Relaxed structures from a DFT study of the I2 stacking fault on (0001) in a random wurtzite Al0.917B0.083N alloy

They can include metastable forms and reference structures, such as a clean host or a free molecule. Learned potentials proposed many of the starting structures, and made any amorphous part.

The alloy (Al66B6N72), relaxed in r2SCAN:
144
Lattice="9.1894 -5.3055 0 0 10.611 0 0 1.7685 14.812" pbc="T T T"
Al 7.648 -4.371 0.25
Al 4.644 0.861 0.223
Al 7.588 0.867 0.235
B 6.123 -1.794 0.319
Al 9.142 -1.797 0.277
Al 1.541 0.889 0.289
Al 3.097 3.558 0.31
Al 6.095 3.55 0.282
Al 9.179 3.556 0.286
Al 1.516 6.189 0.293
Al 4.62 6.199 0.335
Al 3.117 8.825 0.279
N 6.123 -1.82 1.973
N 4.606 0.893 2.114
N 7.606 0.923 2.124
N 7.673 6.2 2.099
N 1.548 0.916 2.163
N 0.026 3.525 2.155
N 3.237 3.641 2.219
N 5.97 3.645 2.218
N 9.147 3.571 2.174
N 4.614 6.002 2.244
N 1.513 6.194 2.168
N 3.066 8.807 2.158
Al 4.622 -0.9 2.675
Al 7.64 -0.889 2.676
Al 3.1 1.805 2.744
Al 9.163 1.784 2.738
Al 6.16 7.024 2.744
Al 9.164 -3.554 2.763
Al 6.082 1.826 2.76
Al 1.568 4.423 2.752
B 4.599 4.425 2.774
Al 7.606 4.493 2.784
Al 3.079 7.016 2.76
Al 1.537 9.736 2.753
N 4.594 4.417 4.408
N 9.02 -3.641 4.644
N 4.637 -0.912 4.574
N 7.659 -0.889 4.578
N 3.02 1.752 4.621
N 6.12 1.806 4.631
N 9.174 1.8 4.618
N 1.492 4.383 4.629
N 3.087 7.049 4.635
N 1.542 9.742 4.63
N 7.67 4.649 4.701
N 6.326 6.988 4.672
Al 6.167 -1.808 5.209
Al 9.144 -1.849 5.22
Al 1.449 0.897 5.242
Al 4.576 0.879 5.208
Al 7.65 0.882 5.199
Al 3.078 3.543 5.159
Al 6.132 3.616 5.167
Al 9.177 3.589 5.216
Al 1.516 6.17 5.221
Al 4.669 6.16 5.15
B 7.735 6.231 5.234
Al 3.077 8.838 5.191
N 3.087 3.552 7.045
N 6.142 3.574 7.047
N 4.636 6.18 7.037
N 7.843 6.293 6.973
N 6.118 -1.769 7.075
N 7.651 0.846 7.077
N 4.531 0.898 7.095
N 1.362 0.996 7.139
N 0.001 3.329 7.12
N 1.507 6.126 7.109
N 0.008 8.83 7.083
N 3.041 8.854 7.067
B 0.057 1.802 7.634
Al 6.109 1.783 7.65
Al 7.698 4.49 7.614
Al 3.067 7.053 7.643
Al 6.207 7.058 7.617
Al 4.58 -0.885 7.671
Al 7.674 -0.943 7.673
Al 2.985 1.812 7.709
Al 9.174 1.756 7.691
Al 1.514 4.323 7.693
Al 4.607 4.427 7.676
Al 1.505 9.766 7.675
N 0.146 1.852 9.411
N 7.659 -0.894 9.543
N 6.089 1.784 9.54
N 7.686 4.451 9.517
N 3.053 7.039 9.538
N 6.168 7.042 9.531
N 4.574 -0.874 9.55
N 9.169 1.753 9.589
N 2.912 1.886 9.63
N 1.521 4.221 9.604
N 4.593 4.421 9.554
N 1.551 9.735 9.553
Al 7.726 -2.674 10.106
Al 6.125 -0.001 10.134
B 1.548 2.663 10.094
Al 4.61 7.939 10.137
Al 0.038 10.68 10.097
Al 3.05 0.05 10.175
Al 4.577 2.678 10.209
Al 7.617 2.682 10.187
Al 0.002 5.262 10.173
Al 3.033 5.254 10.15
Al 6.139 5.266 10.174
Al 1.529 7.96 10.158
N 1.539 2.651 11.796
N 7.645 -2.692 12.015
N 6.132 -0.012 11.996
N 3.041 5.305 12.028
N 4.615 7.925 12.03
N 1.504 7.975 12.048
N 0.003 10.629 11.998
N 3.112 0.029 12.065
N 9.15 0.029 12.06
N 4.755 2.734 12.128
N 7.479 2.743 12.121
N 6.121 5.099 12.088
Al 1.541 0.911 12.581
Al 0.014 3.518 12.567
Al 3.084 3.531 12.593
Al 9.13 3.561 12.634
Al 4.606 6.133 12.628
Al 7.632 6.134 12.632
Al 3.077 8.836 12.647
Al 6.128 -1.749 12.653
Al 4.678 0.896 12.685
Al 7.583 0.9 12.681
B 6.118 3.549 12.657
Al 1.517 6.195 12.653
N 6.117 3.566 14.315
N 0.023 3.52 14.448
N 1.563 0.89 14.482
N 3.073 3.526 14.486
N 9.16 3.53 14.511
N 1.51 6.176 14.533
N 4.6 6.223 14.482
N 7.634 6.212 14.505
N 3.071 8.822 14.527
N 6.115 -1.581 14.568
N 4.777 0.779 14.584
N 7.48 0.778 14.588

The alloy (Al66B6N72), relaxed in r2SCAN:
144
Lattice="9.1894 -5.3055 0 0 10.611 0 1.5316 -0.8843 14.8072" pbc="T T T"
Al 4.649 0.858 0.224
Al 7.588 0.862 0.236
Al 7.647 -4.367 0.253
Al 3.122 -1.787 0.278
B 6.124 -1.796 0.315
Al 9.14 -1.798 0.282
Al 1.544 0.892 0.293
Al 3.094 3.56 0.312
Al 6.096 3.553 0.284
Al 9.181 3.559 0.285
Al 1.515 6.183 0.297
Al 4.618 6.199 0.338
N 6.124 -1.819 1.969
N 7.671 -4.408 2.103
N 4.609 0.891 2.115
N 7.608 0.921 2.125
N 9.215 -1.778 2.159
N 1.548 0.918 2.167
N 3.236 3.642 2.221
N 5.97 3.646 2.22
N 9.148 3.574 2.172
N 4.615 6.002 2.247
N 1.515 6.191 2.174
N 3.069 8.809 2.153
Al 4.624 -0.901 2.673
Al 7.639 -0.889 2.682
Al 3.102 1.806 2.746
Al 9.164 1.788 2.737
Al 6.159 7.028 2.749
Al 9.164 -3.553 2.767
Al 1.539 -0.875 2.752
Al 6.086 1.826 2.758
Al 1.57 4.421 2.761
B 4.597 4.423 2.776
Al 7.608 4.493 2.787
Al 3.082 7.02 2.758
N 4.59 4.412 4.414
N 9.018 -3.639 4.646
N 1.548 -0.869 4.628
N 4.639 -0.912 4.566
N 7.655 -0.886 4.584
N 3.025 1.748 4.624
N 6.129 1.808 4.627
N 9.178 1.812 4.619
N 1.494 4.381 4.64
N 3.093 7.06 4.63
N 6.321 -3.617 4.678
N 7.673 4.647 4.704
Al 4.665 6.157 5.144
B 7.728 -4.381 5.24
Al 3.084 -1.765 5.2
Al 6.159 -1.798 5.222
Al 9.138 -1.849 5.229
Al 1.447 0.895 5.239
Al 4.59 0.874 5.197
Al 7.658 0.887 5.198
Al 3.076 3.533 5.176
Al 6.135 3.615 5.168
Al 9.188 3.6 5.23
Al 1.524 6.181 5.205
N 7.823 -4.321 6.945
N 6.144 3.571 7.05
N 4.628 6.166 7.028
N 9.171 -1.972 7.127
N 3.055 -1.744 7.081
N 6.098 -1.749 7.098
N 4.563 0.891 7.072
N 7.675 0.858 7.076
N 1.351 0.991 7.129
N 3.073 3.519 7.078
N 9.225 3.549 7.11
N 1.527 6.148 7.079
Al 6.184 -3.545 7.596
B 9.183 -3.539 7.617
Al 6.128 1.778 7.649
Al 7.699 4.486 7.619
Al 3.08 7.062 7.642
Al 4.566 -0.855 7.731
Al 7.665 -0.925 7.682
Al 1.543 -0.818 7.714
Al 3.007 1.741 7.695
Al 9.205 1.767 7.68
Al 1.502 4.358 7.67
Al 4.599 4.413 7.676
N 9.159 -3.561 9.301
N 6.124 1.773 9.539
N 7.682 4.414 9.533
N 3.081 7.07 9.537
N 6.109 7.068 9.496
N 7.625 -0.875 9.557
N 1.716 -0.777 9.623
N 3.044 1.572 9.611
N 9.225 1.789 9.567
N 1.499 4.394 9.57
N 4.571 4.386 9.555
N 4.454 -0.773 9.652
Al 9.23 -5.289 10.101
Al 7.662 -2.675 10.067
Al 1.495 2.587 10.101
Al 6.125 5.293 10.14
Al 4.591 -2.617 10.154
B 3.076 0.006 10.166
Al 6.113 0.03 10.211
Al 9.148 0.015 10.207
Al 4.559 2.595 10.152
Al 7.664 2.625 10.171
Al 3.042 5.298 10.155
Al 1.583 8.005 10.157
N 3.1 0.01 11.835
N 7.671 -2.678 11.947
N 1.471 2.666 12.007
N 4.573 2.652 12.029
N 3.021 5.316 12.044
N 6.137 5.276 12.029
N 9.166 5.288 12.006
N 1.543 7.97 12.039
N 4.648 -2.634 12.051
N 6.296 0.085 12.13
N 9.012 0.084 12.133
N 7.652 2.456 12.087
Al 7.65 -4.398 12.649
Al 3.089 -1.741 12.592
Al 1.549 0.866 12.562
Al 4.631 0.885 12.609
Al 3.032 3.529 12.63
Al 6.135 3.485 12.627
Al 9.163 3.492 12.629
Al 4.597 6.178 12.644
Al 6.219 -1.763 12.66
Al 9.111 -1.764 12.664
B 7.652 0.895 12.66
Al 1.469 6.207 12.652
N 7.651 0.916 14.315
N 1.554 0.869 14.443
N 3.102 -1.761 14.486
N 4.611 0.876 14.495
N 3.034 3.519 14.516
N 6.131 3.572 14.481
N 9.165 3.566 14.501
N 1.502 6.179 14.522
N 4.599 6.166 14.524
N 7.644 -4.233 14.562
N 6.314 -1.877 14.566
N 9.011 -1.88 14.574

The alloy (Al66B6N72), relaxed in r2SCAN:
144
Lattice="9.1894 -5.3055 0 0 10.611 0 -1.5316 -0.8843 14.809" pbc="T T T"
Al 4.645 0.862 0.226
Al 7.587 0.863 0.235
Al 7.648 -4.367 0.251
Al 3.118 -1.781 0.277
B 6.123 -1.795 0.32
Al 9.143 -1.795 0.279
Al 1.544 0.896 0.29
Al 3.094 3.56 0.314
Al 6.089 3.551 0.281
Al 1.516 6.186 0.297
Al 4.615 6.198 0.337
Al -0.008 8.865 0.284
N 6.124 -1.818 1.974
N 7.673 -4.408 2.1
N 4.608 0.893 2.119
N 7.605 0.921 2.125
N 3.067 -1.801 2.153
N 1.549 0.919 2.165
N 0.027 3.527 2.155
N 3.236 3.641 2.225
N 5.967 3.646 2.216
N 4.614 6.001 2.246
N 1.515 6.191 2.175
N -0.042 8.879 2.17
Al 6.16 -3.586 2.745
Al 4.622 -0.901 2.675
Al 7.642 -0.89 2.681
Al 3.101 1.805 2.749
Al -0.028 7.092 2.733
Al 1.537 -0.875 2.75
Al -0.025 1.754 2.765
Al 6.086 1.829 2.761
Al 1.566 4.42 2.761
B 4.602 4.424 2.776
Al 7.606 4.493 2.78
Al 3.082 7.022 2.759
N 4.599 4.415 4.414
N 1.541 -0.871 4.624
N 4.635 -0.915 4.574
N 7.662 -0.893 4.583
N -0.171 1.664 4.645
N 3.025 1.748 4.628
N 6.133 1.813 4.634
N 1.488 4.376 4.641
N -0.017 7.11 4.612
N 3.092 7.061 4.634
N 6.323 -3.624 4.673
N 7.671 4.648 4.695
Al 4.665 6.159 5.149
B 7.731 -4.389 5.229
Al 3.07 -1.762 5.207
Al 6.165 -1.806 5.209
Al 1.447 0.89 5.236
Al 4.594 0.876 5.195
Al 7.658 0.878 5.201
Al -0.052 3.446 5.246
Al 3.082 3.542 5.16
Al 6.143 3.62 5.185
Al 1.519 6.178 5.198
Al -0.012 8.898 5.215
N 7.834 -4.329 6.941
N 3.093 3.546 7.047
N 4.627 6.173 7.037
N 6.113 -1.767 7.075
N 3.021 -1.73 7.098
N 7.671 0.835 7.08
N 4.571 0.894 7.07
N 1.351 0.987 7.13
N 6.169 3.583 7.08
N 1.518 6.142 7.068
N 0.011 8.835 7.083
N -0.015 3.302 7.166
Al 6.197 -3.553 7.595
B -0.008 1.712 7.617
Al 7.732 4.507 7.65
Al 3.061 7.064 7.636
Al 4.583 -0.875 7.679
Al 7.663 -0.946 7.703
Al 1.471 -0.819 7.724
Al 3.015 1.78 7.657
Al 6.138 1.776 7.657
Al 1.515 4.352 7.657
Al 4.613 4.42 7.691
Al 0.006 7.062 7.671
N -0.029 1.574 9.405
N 6.132 -3.564 9.491
N 3.057 1.763 9.539
N 6.158 1.789 9.549
N 1.511 4.384 9.542
N 3.043 7.078 9.527
N 4.563 -0.877 9.56
N 7.636 -0.903 9.589
N 1.385 -0.77 9.634
N 4.622 4.395 9.581
N 7.838 4.535 9.579
N 0.015 7.077 9.557
Al 4.6 -2.669 10.116
Al 7.675 -2.717 10.108
B 0.005 0.012 10.076
Al 1.47 2.579 10.089
Al 7.701 2.707 10.145
Al 3.046 0.025 10.211
Al 6.09 0.016 10.207
Al 4.596 2.604 10.185
Al -0.008 5.303 10.164
Al 3.056 5.29 10.151
Al 6.178 5.302 10.155
Al 1.522 8.005 10.165
N 0.028 0.038 11.793
N 4.603 -2.671 11.983
N 7.625 -2.632 12.016
N 1.5 2.65 11.986
N 7.664 2.674 12.03
N 3.071 5.281 12.039
N 6.105 5.276 12.046
N 3.23 0.085 12.13
N 5.952 0.087 12.133
N 4.585 2.447 12.095
N -0.033 5.325 12.051
N 1.582 7.994 12.059
Al 7.678 -4.431 12.565
Al 1.562 0.892 12.59
Al 7.6 0.907 12.65
Al -0.017 3.538 12.634
Al 3.06 3.482 12.615
Al 6.094 3.484 12.644
Al 0.018 8.892 12.577
Al 3.153 -1.755 12.677
Al 6.06 -1.763 12.666
B 4.586 0.895 12.663
Al 1.535 6.192 12.651
Al 4.585 6.214 12.664
N 4.586 0.913 14.318
N 7.682 -4.434 14.446
N 1.545 0.88 14.485
N 7.629 0.876 14.521
N -0.023 3.522 14.519
N 3.061 3.57 14.474
N 6.098 3.561 14.512
N 1.535 6.172 14.529
N 0.034 8.858 14.478
N 4.578 -4.232 14.573
N 3.248 -1.873 14.578
N 5.951 -1.879 14.578

The alloy (Al66B6N72), relaxed in r2SCAN:
144
Lattice="9.1894 -5.3055 0 0 10.611 0 1.5316 0.8843 14.8092" pbc="T T T"
Al 7.642 -4.368 0.257
B 6.12 -1.796 0.308
Al 9.144 -1.8 0.282
Al 1.544 0.894 0.276
Al 4.661 0.862 0.259
Al 7.584 0.856 0.252
Al 9.17 3.548 0.287
Al 3.114 3.57 0.327
Al 6.109 3.556 0.269
Al 1.512 6.18 0.305
Al 4.614 6.207 0.34
Al 3.106 8.826 0.285
N 6.123 -1.82 1.975
N 4.614 0.888 2.139
N 7.607 0.917 2.136
N 7.669 6.198 2.104
N 9.218 -1.781 2.159
N 1.546 0.917 2.158
N 3.242 3.647 2.232
N 5.974 3.646 2.214
N 9.139 3.569 2.172
N 4.612 6.003 2.249
N 1.514 6.191 2.182
N 3.063 8.808 2.159
Al 4.622 -0.906 2.683
Al 7.641 -0.894 2.685
Al 3.101 1.805 2.743
Al 9.161 1.784 2.743
Al 6.158 7.025 2.75
Al 1.532 9.735 2.747
Al 9.163 -3.554 2.765
Al 6.088 1.828 2.767
Al 1.569 4.419 2.767
B 4.597 4.428 2.779
Al 7.605 4.491 2.791
Al 3.081 7.02 2.768
N 4.595 4.416 4.417
N 9.015 -3.639 4.646
N 4.634 -0.918 4.583
N 7.664 -0.891 4.588
N 3.022 1.748 4.62
N 6.127 1.805 4.636
N 9.173 1.806 4.621
N 1.493 4.378 4.648
N 3.093 7.058 4.641
N 1.54 9.738 4.621
N 7.67 4.646 4.705
N 6.322 6.988 4.681
Al 9.142 -1.856 5.249
Al 6.168 -1.805 5.215
Al 1.446 0.892 5.224
Al 4.582 0.875 5.205
Al 7.655 0.88 5.206
Al 3.082 3.534 5.17
Al 6.134 3.612 5.173
Al 9.18 3.595 5.223
Al 1.52 6.179 5.209
Al 4.667 6.158 5.161
B 7.732 6.227 5.242
Al 3.07 8.846 5.209
N 6.141 3.563 7.05
N 7.835 6.283 6.96
N 6.125 -1.759 7.08
N 7.665 0.847 7.085
N 4.542 0.889 7.087
N 1.352 0.988 7.104
N 3.09 3.526 7.065
N 9.202 3.54 7.093
N 1.52 6.152 7.081
N 4.633 6.176 7.054
N 3.023 8.878 7.097
N 9.193 -1.984 7.164
B 9.25 -3.564 7.649
Al 7.689 4.485 7.614
Al 6.21 7.069 7.608
Al 4.585 -0.885 7.682
Al 7.678 -0.934 7.702
Al 2.972 1.759 7.694
Al 6.114 1.77 7.653
Al 9.191 1.768 7.678
Al 1.53 4.363 7.665
Al 4.611 4.412 7.689
Al 3.067 7.07 7.651
Al 1.481 9.808 7.716
N 9.334 -3.634 9.383
N 6.088 1.759 9.536
N 1.549 4.411 9.537
N 7.651 4.442 9.503
N 3.058 7.09 9.535
N 6.17 7.071 9.498
N 4.586 -0.895 9.553
N 7.679 -0.873 9.577
N 2.88 1.65 9.596
N 9.202 1.8 9.554
N 4.599 4.38 9.566
N 1.504 9.917 9.617
Al 6.131 -1.769 10.135
Al 9.222 -1.831 10.077
B 1.523 0.863 10.086
Al 4.542 0.868 10.148
Al 3.045 3.481 10.141
Al 1.532 6.178 10.147
Al 4.614 6.187 10.112
Al 7.73 6.209 10.08
Al 3.026 8.878 10.135
Al 7.655 0.928 10.177
Al 6.166 3.52 10.159
Al 9.161 3.575 10.163
N 1.488 0.872 11.774
N 9.18 -1.755 11.98
N 6.115 -1.735 12.021
N 4.604 0.875 12.044
N 3.113 3.512 12.016
N 1.514 6.159 12.05
N 4.614 6.17 12.001
N 7.669 6.243 11.985
N 3.006 8.823 12.021
N 7.655 1.088 12.092
N 6.311 3.453 12.074
N 9.011 3.451 12.073
Al 1.533 2.63 12.539
Al 7.648 -2.602 12.645
Al 3.026 0.007 12.562
Al 4.672 2.648 12.639
B 7.658 2.675 12.617
Al 3.075 5.285 12.628
Al 6.177 5.291 12.597
Al 9.161 5.289 12.561
Al 1.453 7.936 12.633
Al 4.581 7.953 12.622
Al 6.17 0.034 12.667
Al 9.132 0.012 12.653
N 7.657 2.679 14.308
N 1.54 2.633 14.431
N 3.073 -0.001 14.472
N 10.684 2.631 14.515
N 4.636 2.656 14.525
N 3.051 5.284 14.522
N 9.182 5.342 14.457
N 6.144 5.351 14.465
N 4.59 7.939 14.514
N 7.64 -2.464 14.568
N 6.294 -0.098 14.578
N 9.013 -0.112 14.575

The alloy (Al66B6N72), relaxed in r2SCAN:
144
Lattice="9.1894 -5.3055 0 0 10.611 0 -1.5316 0.8843 14.8125" pbc="T T T"
Al 4.658 0.858 0.238
Al 7.642 -4.366 0.269
Al 3.121 -1.793 0.285
B 6.121 -1.792 0.299
Al 9.14 -1.791 0.295
Al 1.55 0.889 0.271
Al 7.587 0.866 0.256
Al 3.108 3.551 0.308
Al 6.106 3.551 0.285
Al 1.517 6.173 0.301
Al 4.614 6.197 0.344
Al -0.001 8.857 0.283
N 6.118 -1.814 1.969
N 7.668 -4.41 2.113
N 4.612 0.89 2.123
N 7.608 0.923 2.139
N 1.55 0.916 2.155
N 0.026 3.53 2.168
N 3.239 3.64 2.22
N 5.972 3.645 2.223
N 1.516 6.189 2.179
N 3.069 8.805 2.159
N -0.041 8.876 2.171
N 4.612 6.001 2.252
Al 1.539 -0.877 2.747
Al 4.622 -0.902 2.681
Al 7.638 -0.89 2.687
Al 3.102 1.803 2.741
Al 6.156 7.029 2.749
Al -0.024 7.092 2.744
Al -0.024 1.753 2.762
Al 6.085 1.827 2.767
Al 1.571 4.419 2.765
B 4.599 4.425 2.778
Al 7.608 4.491 2.789
Al 3.081 7.018 2.768
N 4.593 4.416 4.415
N 1.542 -0.873 4.623
N 4.636 -0.914 4.579
N 7.663 -0.892 4.591
N -0.173 1.665 4.644
N 3.024 1.748 4.616
N 6.126 1.805 4.636
N 1.495 4.38 4.645
N -0.015 7.112 4.625
N 3.092 7.061 4.642
N 6.324 -3.622 4.681
N 7.67 4.646 4.706
B 7.732 -4.387 5.236
Al 3.075 -1.762 5.209
Al 6.166 -1.804 5.216
Al 1.448 0.893 5.22
Al 4.582 0.876 5.206
Al 7.655 0.88 5.206
Al -0.044 3.449 5.245
Al 3.081 3.534 5.166
Al 6.132 3.613 5.171
Al 1.522 6.179 5.213
Al 4.667 6.16 5.157
Al -0.009 8.902 5.227
N 7.839 -4.331 6.969
N 6.133 3.566 7.049
N 4.632 6.183 7.047
N 6.119 -1.757 7.081
N 3.032 -1.724 7.097
N 7.663 0.844 7.087
N 4.542 0.896 7.087
N 1.355 0.99 7.097
N 3.089 3.528 7.056
N 1.523 6.151 7.089
N 0.012 8.846 7.102
N 0.011 3.316 7.16
Al 6.209 -3.541 7.608
B 0.058 1.732 7.639
Al 7.679 4.477 7.626
Al 3.071 7.081 7.648
Al 4.59 -0.87 7.698
Al 7.682 -0.947 7.689
Al 1.489 -0.797 7.706
Al 2.973 1.766 7.692
Al 6.113 1.773 7.655
Al 1.537 4.358 7.673
Al 4.6 4.423 7.68
Al -0.001 7.069 7.679
N 0.146 1.651 9.392
N 6.169 -3.54 9.499
N 6.092 1.761 9.538
N 4.568 4.413 9.549
N 7.623 4.411 9.524
N 3.059 7.12 9.531
N 4.599 -0.854 9.58
N 7.692 -0.913 9.553
N 1.518 -0.679 9.599
N 2.877 1.664 9.592
N 1.566 4.402 9.553
N 0.004 7.093 9.556
Al 7.719 -4.429 10.078
Al 6.134 -1.769 10.136
Al 3.036 -1.703 10.141
B 1.532 0.869 10.076
Al 7.649 0.871 10.146
Al 0.05 3.45 10.072
Al 1.542 6.183 10.128
Al 4.606 6.216 10.123
Al -0.005 8.886 10.131
Al 4.536 0.921 10.182
Al 3.066 3.476 10.177
Al 6.088 3.521 10.165
N 1.521 0.884 11.803
N 3.041 -1.731 12.023
N 6.109 -1.738 12.023
N 7.631 0.856 12.048
N 0.038 3.496 11.974
N 1.546 6.154 12.013
N 4.597 6.237 12.02
N 7.646 6.169 11.975
N -0.044 8.819 12.017
N 4.58 1.096 12.094
N 3.242 3.443 12.078
N 5.953 3.449 12.08
Al 7.66 -2.659 12.589
Al 0.015 0.001 12.557
Al 3.072 0.052 12.608
Al 1.592 2.62 12.569
Al 7.589 2.633 12.633
B 4.591 2.673 12.622
Al 0 5.268 12.614
Al 3.105 5.275 12.614
Al 6.093 5.281 12.612
Al 1.519 7.94 12.626
Al 4.573 -2.596 12.661
Al 6.057 0.03 12.671
N 4.596 2.681 14.312
N 7.667 -2.658 14.468
N 3.218 -0.091 14.546
N 0.049 -0.005 14.467
N 1.569 2.633 14.474
N 7.63 2.632 14.516
N -0.017 5.275 14.514
N 3.079 5.34 14.478
N 6.114 5.336 14.498
N 1.533 7.929 14.518
N 4.574 -2.463 14.578
N 5.947 -0.102 14.587

The alloy (Al66B6N72), relaxed in r2SCAN:
144
Lattice="9.1894 -5.3055 0 0 10.611 0 0 -1.7685 14.8108" pbc="T T T"
Al 4.642 0.869 0.237
Al 7.654 -4.363 0.256
Al 3.119 -1.797 0.302
B 6.124 -1.79 0.307
Al 9.145 -1.788 0.281
Al 1.542 0.893 0.276
Al 7.578 0.863 0.251
Al 9.173 3.537 0.302
Al 3.102 3.569 0.313
Al 6.099 3.552 0.292
Al 1.516 6.171 0.284
Al 4.624 6.204 0.341
N 6.125 -1.817 1.973
N 7.675 -4.41 2.104
N 4.605 0.893 2.122
N 7.605 0.921 2.135
N 3.07 -1.81 2.171
N 1.547 0.918 2.157
N 0.031 3.53 2.156
N 3.237 3.646 2.224
N 5.969 3.646 2.228
N 9.142 3.562 2.184
N 1.515 6.186 2.167
N 4.616 6.003 2.25
Al 6.161 -3.584 2.748
Al 1.536 -0.878 2.746
Al 4.625 -0.902 2.679
Al 7.643 -0.891 2.683
Al 3.098 1.808 2.743
Al 9.164 1.779 2.745
Al 9.166 -3.55 2.764
Al 6.083 1.826 2.767
Al 1.57 4.421 2.767
B 4.599 4.428 2.78
Al 7.607 4.493 2.791
Al 3.081 7.013 2.768
N 4.591 4.418 4.419
N 9.017 -3.639 4.645
N 1.541 -0.872 4.622
N 4.638 -0.915 4.577
N 7.665 -0.892 4.585
N 3.024 1.749 4.618
N 6.125 1.804 4.636
N 9.174 1.802 4.624
N 1.493 4.38 4.647
N 3.091 7.055 4.642
N 6.325 -3.624 4.677
N 7.671 4.646 4.708
B 7.73 -4.382 5.239
Al 9.143 -1.857 5.246
Al 3.074 -1.765 5.203
Al 6.169 -1.806 5.21
Al 1.448 0.893 5.224
Al 4.582 0.875 5.205
Al 7.653 0.878 5.206
Al 3.08 3.533 5.171
Al 6.132 3.613 5.17
Al 9.182 3.593 5.226
Al 1.52 6.179 5.216
Al 4.669 6.162 5.161
N 7.835 -4.325 6.967
N 6.136 3.569 7.049
N 6.123 -1.761 7.071
N 3.03 -1.732 7.089
N 7.659 0.842 7.086
N 4.544 0.889 7.086
N 1.358 0.99 7.104
N 3.085 3.525 7.064
N 1.515 6.152 7.091
N 4.633 6.187 7.055
N 0.016 8.841 7.102
N 0.006 3.316 7.156
Al 6.208 -3.534 7.624
B 0.064 1.739 7.648
Al 7.689 4.487 7.61
Al 4.591 -0.886 7.682
Al 7.678 -0.948 7.691
Al 1.495 -0.801 7.708
Al 2.981 1.758 7.699
Al 6.112 1.776 7.651
Al 9.178 1.761 7.688
Al 1.524 4.358 7.668
Al 4.599 4.423 7.678
Al 3.064 7.077 7.65
N 0.153 1.664 9.388
N 6.165 -3.518 9.528
N 6.087 1.78 9.534
N 1.534 4.404 9.541
N 4.567 4.411 9.547
N 7.651 4.443 9.498
N 3.041 7.104 9.534
N 4.6 -0.893 9.552
N 7.682 -0.908 9.555
N 1.535 -0.689 9.603
N 2.907 1.647 9.607
N 9.165 1.782 9.572
Al 7.727 -4.404 10.079
B 1.556 0.861 10.089
Al 0.029 3.452 10.088
Al 3.036 3.484 10.14
Al 6.128 3.562 10.131
Al 1.517 6.178 10.135
Al 4.599 6.211 10.12
Al 0.001 8.89 10.123
Al 3.046 -1.727 10.15
Al 6.135 -1.738 10.181
Al 4.578 0.858 10.167
Al 7.61 0.865 10.165
N 1.547 0.878 11.775
N 7.661 -4.378 11.978
N 3.068 -1.781 12.047
N 9.168 -1.812 12.006
N 3.085 3.502 12.015
N 9.17 3.506 12.007
N 6.136 3.582 12.027
N 1.493 6.157 12.026
N 4.595 6.231 12.01
N 6.12 -1.565 12.097
N 4.761 0.799 12.074
N 7.474 0.79 12.079
Al 0.018 0.008 12.535
Al 3.099 0.01 12.574
B 6.118 0.019 12.62
Al 9.117 -0.036 12.614
Al 1.531 2.613 12.567
Al 4.641 2.627 12.62
Al 7.619 2.618 12.627
Al 3.067 5.29 12.621
Al 6.129 5.367 12.642
Al 1.524 7.937 12.628
Al 4.638 -2.616 12.669
Al 7.604 -2.625 12.657
N 6.115 0.03 14.309
N 0.022 0.005 14.428
N 3.077 0.014 14.477
N 9.153 -0.029 14.503
N 1.514 2.62 14.478
N 4.61 2.694 14.481
N 7.641 2.678 14.508
N 3.07 5.281 14.514
N 1.56 7.941 14.519
N 6.118 -5.111 14.566
N 7.482 -2.754 14.577
N 4.762 -2.749 14.58
